Relaxed structures: Fd-3m Si(100) on I-43d Bi4Ge3O12(100)

8 cells of Si(100) on 1 of Bi4Ge3O12(100), with [010] along [001]; the film is strained by −3.6% and −3.6% in the plane and +3.2% along its normal. The learned potential PET-MAD placed the film on the substrate, for up to three pairs of terminations. DFT then relaxed up to 6 Å on each side of the interface, with the rest of the substrate held and the rest of the film rigid, and the same atoms of each slab alone.

The interface (Bi28Ge21H16O84Si136), relaxed in r2SCAN+rVV10:
285
Lattice="10.468 0 0 0 10.468 0 0 0 60.48" pbc="T T F"
O 9.669 2.538 7.696
Ge 9.348 2.388 9.286
O 3.256 8.94 9.842
O 8.295 1.269 10.081
Bi 6.042 0.765 10.337
O 1.528 1.192 10.281
Bi 9.123 9.409 10.321
O 10.043 3.359 10.587
O 5.936 2.961 10.664
Ge 2.521 10.261 10.716
O 7.115 9.294 10.755
O 9.264 7.376 10.972
O 4.109 5.184 11.051
Bi 1.587 3.169 11.259
O 1.283 5.752 11.314
Bi 3.125 7.117 11.328
O 3.936 0.549 11.534
O 1.407 9.272 11.681
Ge 5.176 4.006 11.797
Ge 10.341 6.527 12.018
O 9.271 10.016 12.363
O 6.51 0.928 12.452
O 6.502 4.785 12.719
Bi 8.541 3.481 12.818
Bi 7.015 6.954 12.829
O 9.123 5.561 12.858
O 4.261 3.139 13.079
Ge 7.817 0.037 13.23
O 0.398 3.256 13.171
O 4.772 7.237 13.172
O 0.577 7.413 13.388
Bi 4.319 0.967 13.622
O 2.165 1.359 13.697
Bi 0.817 9.573 13.709
O 2.978 9.214 13.953
O 7.204 9.113 14.109
O 8.497 1.341 14.2
Ge 1.306 2.617 14.559
Ge 3.906 7.881 14.57
O 8.594 3.926 14.957
O 7.108 6.542 14.957
O 2.214 3.925 15.297
O 3.02 6.543 15.297
Bi 4.357 4.357 15.432
Bi 0.877 6.111 15.432
O 0.403 1.874 15.863
O 4.491 2.214 15.863
Ge 7.851 5.234 15.863
O 0.743 8.254 15.863
O 4.831 8.594 15.863
Bi 8.728 1.74 16.294
Bi 6.974 8.728 16.294
O 6.542 0.403 16.429
O 9.16 10.065 16.429
O 6.543 4.491 16.769
O 9.159 5.976 16.769
Ge 5.234 1.308 17.172
Ge 0 9.159 17.172
O 3.925 4.491 17.574
O 1.309 5.976 17.574
O 3.926 0.403 17.914
O 1.308 10.065 17.914
Bi 1.74 1.74 18.049
Bi 3.494 8.728 18.049
O 10.065 1.874 18.48
O 5.976 2.214 18.48
Ge 2.617 5.234 18.48
O 9.725 8.254 18.48
O 5.637 8.594 18.48
Bi 6.111 4.357 18.911
Bi 9.591 6.111 18.911
O 8.254 3.925 19.046
O 7.448 6.543 19.046
O 1.874 3.926 19.386
O 3.36 6.542 19.386
Ge 9.159 2.617 19.789
Ge 6.543 7.851 19.789
O 1.874 1.308 20.191
O 3.36 9.16 20.191
O 8.254 1.309 20.531
O 7.448 9.159 20.531
Bi 6.111 0.877 20.666
Bi 9.591 9.591 20.666
Ge 2.617 0 21.097
O 5.976 3.02 21.097
O 10.065 3.36 21.097
O 5.637 7.108 21.097
O 9.725 7.448 21.097
Bi 1.74 3.494 21.528
Bi 3.494 6.974 21.528
O 3.926 4.831 21.663
O 1.308 5.637 21.663
O 3.925 0.758 21.975
O 1.329 9.726 22.011
Ge 5.284 3.993 22.411
Ge 0.008 6.566 22.385
O 6.504 0.619 22.803
O 9.13 9.498 22.793
O 6.592 4.96 23.042
Bi 8.735 3.481 23.395
O 9.33 5.784 23.452
O 0.918 7.482 23.639
O 4.655 3.064 23.746
O 0.383 3.475 23.691
Bi 6.946 6.999 23.686
Ge 7.916 10.451 23.664
O 4.787 7.207 23.925
Bi 4.344 1.02 24.038
O 8.909 1.354 24.144
O 2.195 1.481 24.13
Bi 0.865 9.748 24.094
O 2.967 9.295 24.452
O 7.289 9.374 24.893
Ge 1.35 2.778 24.981
Ge 3.861 7.979 25.191
Bi 0.711 6.206 25.442
O 2.166 4.255 25.455
O 8.703 3.795 25.638
O 7.104 6.276 25.692
O 2.793 6.721 25.883
O 0.394 8.289 26.159
O 0.649 1.975 26.354
Ge 7.953 5.067 26.568
O 4.75 8.592 26.559
Bi 9.173 1.326 26.743
Bi 6.007 10.277 26.741
Bi 3.791 4.876 26.942
O 4.393 1.229 27.579
O 9.306 5.828 27.555
Ge 0.895 9.116 27.607
O 6.839 4.323 27.741
O 10.208 10.31 27.976
O 8.115 7.957 28.486
Si 9.094 6.726 28.95
Si 3.875 1.741 29.029
Si 2.308 3.626 29.025
Si 7.073 9.123 29.039
Si 3.93 6.832 29.063
Si 8.935 2.153 29.259
Si 7.199 3.74 29.272
Si 2.341 8.585 29.315
Si 0.414 2.863 30.271
Si 0.337 7.783 30.298
Si 2.946 0.1 30.416
Si 8.214 0.213 30.365
Si 5.505 2.677 30.443
Si 5.525 7.98 30.365
Si 3.011 5.274 30.537
Si 8.14 5.38 30.574
Si 1.558 1.416 31.748
Si 9.555 9.275 31.683
Si 6.854 1.38 31.831
Si 9.596 4.084 31.818
Si 1.594 6.548 31.839
Si 4.29 9.309 31.828
Si 4.338 4.031 31.913
Si 6.803 6.718 31.857
Si 0.319 0.096 33.196
Si 2.927 2.701 33.182
Si 8.208 2.737 33.169
Si 2.934 7.954 33.169
Si 8.213 8.012 33.166
Si 5.574 0.113 33.256
Si 0.323 5.343 33.294
Si 5.59 5.367 33.275
Si 4.262 1.424 34.609
Si 9.496 1.424 34.609
Si 1.645 4.041 34.609
Si 6.879 4.041 34.609
Si 4.262 6.658 34.609
Si 9.496 6.658 34.609
Si 1.645 9.275 34.609
Si 6.879 9.275 34.609
Si 2.953 0.115 36.011
Si 8.187 0.115 36.011
Si 0.336 2.732 36.011
Si 5.57 2.732 36.011
Si 2.953 5.349 36.011
Si 8.187 5.349 36.011
Si 0.336 7.966 36.011
Si 5.57 7.966 36.011
Si 1.645 1.424 37.412
Si 6.879 1.424 37.412
Si 4.262 4.041 37.412
Si 9.496 4.041 37.412
Si 1.645 6.658 37.412
Si 6.879 6.658 37.412
Si 4.262 9.275 37.412
Si 9.496 9.275 37.412
Si 0.336 0.115 38.813
Si 5.57 0.115 38.813
Si 2.953 2.732 38.813
Si 8.187 2.732 38.813
Si 0.336 5.349 38.813
Si 5.57 5.349 38.813
Si 2.953 7.966 38.813
Si 8.187 7.966 38.813
Si 4.262 1.424 40.214
Si 9.496 1.424 40.214
Si 1.645 4.041 40.214
Si 6.879 4.041 40.214
Si 4.262 6.658 40.214
Si 9.496 6.658 40.214
Si 1.645 9.275 40.214
Si 6.879 9.275 40.214
Si 2.953 0.115 41.615
Si 8.187 0.115 41.615
Si 0.336 2.732 41.615
Si 5.57 2.732 41.615
Si 2.953 5.349 41.615
Si 8.187 5.349 41.615
Si 0.336 7.966 41.615
Si 5.57 7.966 41.615
Si 1.645 1.424 43.017
Si 6.879 1.424 43.017
Si 4.262 4.041 43.017
Si 9.496 4.041 43.017
Si 1.645 6.658 43.017
Si 6.879 6.658 43.017
Si 4.262 9.275 43.017
Si 9.496 9.275 43.017
Si 0.336 0.115 44.418
Si 5.57 0.115 44.418
Si 2.953 2.732 44.418
Si 8.187 2.732 44.418
Si 0.336 5.349 44.418
Si 5.57 5.349 44.418
Si 2.953 7.966 44.418
Si 8.187 7.966 44.418
Si 4.262 1.424 45.819
Si 9.496 1.424 45.819
Si 1.645 4.041 45.819
Si 6.879 4.041 45.819
Si 4.262 6.658 45.819
Si 9.496 6.658 45.819
Si 1.645 9.275 45.819
Si 6.879 9.275 45.819
Si 2.957 0.112 47.215
Si 8.191 0.112 47.215
Si 0.34 2.729 47.215
Si 5.574 2.729 47.215
Si 2.957 5.346 47.215
Si 8.191 5.346 47.215
Si 0.34 7.963 47.215
Si 5.574 7.963 47.215
Si 1.668 1.439 48.612
Si 6.902 1.439 48.612
Si 4.285 4.056 48.612
Si 9.518 4.056 48.612
Si 1.668 6.673 48.612
Si 6.902 6.673 48.612
Si 4.285 9.29 48.612
Si 9.518 9.29 48.612
Si 0.362 0.131 50.006
Si 5.596 0.131 50.006
Si 2.979 2.748 50.006
Si 8.213 2.748 50.006
Si 0.362 5.365 50.006
Si 5.596 5.365 50.006
Si 2.979 7.982 50.006
Si 8.213 7.982 50.006
Si 4.05 1.202 51.34
Si 9.284 1.202 51.34
Si 1.433 3.819 51.34
Si 6.667 3.819 51.34
Si 4.05 6.436 51.34
Si 9.284 6.436 51.34
Si 1.433 9.053 51.34
Si 6.667 9.053 51.34
H 3.004 0.162 51.519
H 8.238 0.162 51.519
H 0.387 2.779 51.519
H 5.621 2.779 51.519
H 3.004 5.396 51.519
H 8.238 5.396 51.519
H 0.387 8.013 51.519
H 5.621 8.013 51.519
H 4.404 1.551 52.738
H 9.638 1.551 52.738
H 1.787 4.168 52.738
H 7.021 4.168 52.738
H 4.404 6.785 52.738
H 9.638 6.785 52.738
H 1.787 9.402 52.738
H 7.021 9.402 52.738

The strained slab of Fd-3m Si(100) alone (H16Si136), relaxed in r2SCAN+rVV10:
152
Lattice="10.468 0 0 0 10.468 0 0 0 38.4" pbc="T T F"
Si 4.602 1.068 7.254
Si 9.108 1.783 7.254
Si 9.836 6.302 7.254
Si 3.874 7.016 7.254
Si 7.555 3.348 8.051
Si 0.922 4.737 8.052
Si 2.321 8.582 8.051
Si 6.156 9.971 8.052
Si 3.066 0.153 8.801
Si 8.194 0.249 8.806
Si 5.517 2.603 8.806
Si 0.177 2.698 8.801
Si 8.3 5.387 8.801
Si 2.959 5.483 8.806
Si 0.283 7.837 8.805
Si 5.411 7.932 8.801
Si 1.622 1.426 10.14
Si 4.239 4.043 10.142
Si 6.856 6.66 10.139
Si 9.472 9.276 10.142
Si 6.856 1.427 10.34
Si 9.474 4.044 10.336
Si 1.622 6.661 10.34
Si 4.24 9.278 10.336
Si 0.32 0.11 11.584
Si 2.923 2.742 11.584
Si 5.555 5.345 11.585
Si 8.156 7.975 11.585
Si 5.545 0.119 11.702
Si 8.168 2.734 11.702
Si 0.312 5.353 11.702
Si 2.934 7.968 11.701
Si 4.239 1.426 13.04
Si 9.473 1.426 13.04
Si 1.622 4.043 13.04
Si 6.856 4.043 13.04
Si 4.239 6.66 13.04
Si 9.473 6.66 13.04
Si 1.622 9.277 13.04
Si 6.856 9.277 13.04
Si 2.93 0.117 14.441
Si 8.164 0.117 14.441
Si 0.313 2.734 14.441
Si 5.547 2.734 14.441
Si 2.93 5.351 14.441
Si 8.164 5.351 14.441
Si 0.313 7.968 14.441
Si 5.547 7.968 14.441
Si 1.622 1.426 15.842
Si 6.856 1.426 15.842
Si 4.239 4.043 15.842
Si 9.473 4.043 15.842
Si 1.622 6.66 15.842
Si 6.856 6.66 15.842
Si 4.239 9.277 15.842
Si 9.473 9.277 15.842
Si 0.313 0.117 17.244
Si 5.547 0.117 17.244
Si 2.93 2.734 17.244
Si 8.164 2.734 17.244
Si 0.313 5.351 17.244
Si 5.547 5.351 17.244
Si 2.93 7.968 17.244
Si 8.164 7.968 17.244
Si 4.239 1.426 18.645
Si 9.473 1.426 18.645
Si 1.622 4.043 18.645
Si 6.856 4.043 18.645
Si 4.239 6.66 18.645
Si 9.473 6.66 18.645
Si 1.622 9.277 18.645
Si 6.856 9.277 18.645
Si 2.93 0.117 20.046
Si 8.164 0.117 20.046
Si 0.313 2.734 20.046
Si 5.547 2.734 20.046
Si 2.93 5.351 20.046
Si 8.164 5.351 20.046
Si 0.313 7.968 20.046
Si 5.547 7.968 20.046
Si 1.622 1.426 21.447
Si 6.856 1.426 21.447
Si 4.239 4.043 21.447
Si 9.473 4.043 21.447
Si 1.622 6.66 21.447
Si 6.856 6.66 21.447
Si 4.239 9.277 21.447
Si 9.473 9.277 21.447
Si 0.313 0.117 22.849
Si 5.547 0.117 22.849
Si 2.93 2.734 22.849
Si 8.164 2.734 22.849
Si 0.313 5.351 22.849
Si 5.547 5.351 22.849
Si 2.93 7.968 22.849
Si 8.164 7.968 22.849
Si 4.239 1.426 24.25
Si 9.473 1.426 24.25
Si 1.622 4.043 24.25
Si 6.856 4.043 24.25
Si 4.239 6.66 24.25
Si 9.473 6.66 24.25
Si 1.622 9.277 24.25
Si 6.856 9.277 24.25
Si 2.934 0.114 25.645
Si 8.168 0.114 25.645
Si 0.317 2.731 25.645
Si 5.551 2.731 25.645
Si 2.934 5.348 25.645
Si 8.168 5.348 25.645
Si 0.317 7.965 25.645
Si 5.551 7.965 25.645
Si 1.644 1.441 27.042
Si 6.878 1.441 27.042
Si 4.261 4.058 27.042
Si 9.495 4.058 27.042
Si 1.644 6.675 27.042
Si 6.878 6.675 27.042
Si 4.261 9.292 27.042
Si 9.495 9.292 27.042
Si 0.339 0.133 28.436
Si 5.573 0.133 28.436
Si 2.956 2.75 28.436
Si 8.19 2.75 28.436
Si 0.339 5.367 28.436
Si 5.573 5.367 28.436
Si 2.956 7.984 28.436
Si 8.19 7.984 28.436
Si 4.027 1.204 29.77
Si 9.261 1.204 29.77
Si 1.41 3.821 29.77
Si 6.644 3.821 29.77
Si 4.027 6.438 29.77
Si 9.261 6.438 29.77
Si 1.41 9.055 29.77
Si 6.644 9.055 29.77
H 2.981 0.163 29.95
H 8.215 0.163 29.95
H 0.364 2.78 29.95
H 5.598 2.78 29.95
H 2.981 5.397 29.95
H 8.215 5.397 29.95
H 0.364 8.014 29.95
H 5.598 8.014 29.95
H 4.381 1.553 31.169
H 9.615 1.553 31.169
H 1.764 4.17 31.169
H 6.998 4.17 31.169
H 4.381 6.787 31.169
H 9.615 6.787 31.169
H 1.764 9.404 31.169
H 6.998 9.404 31.169
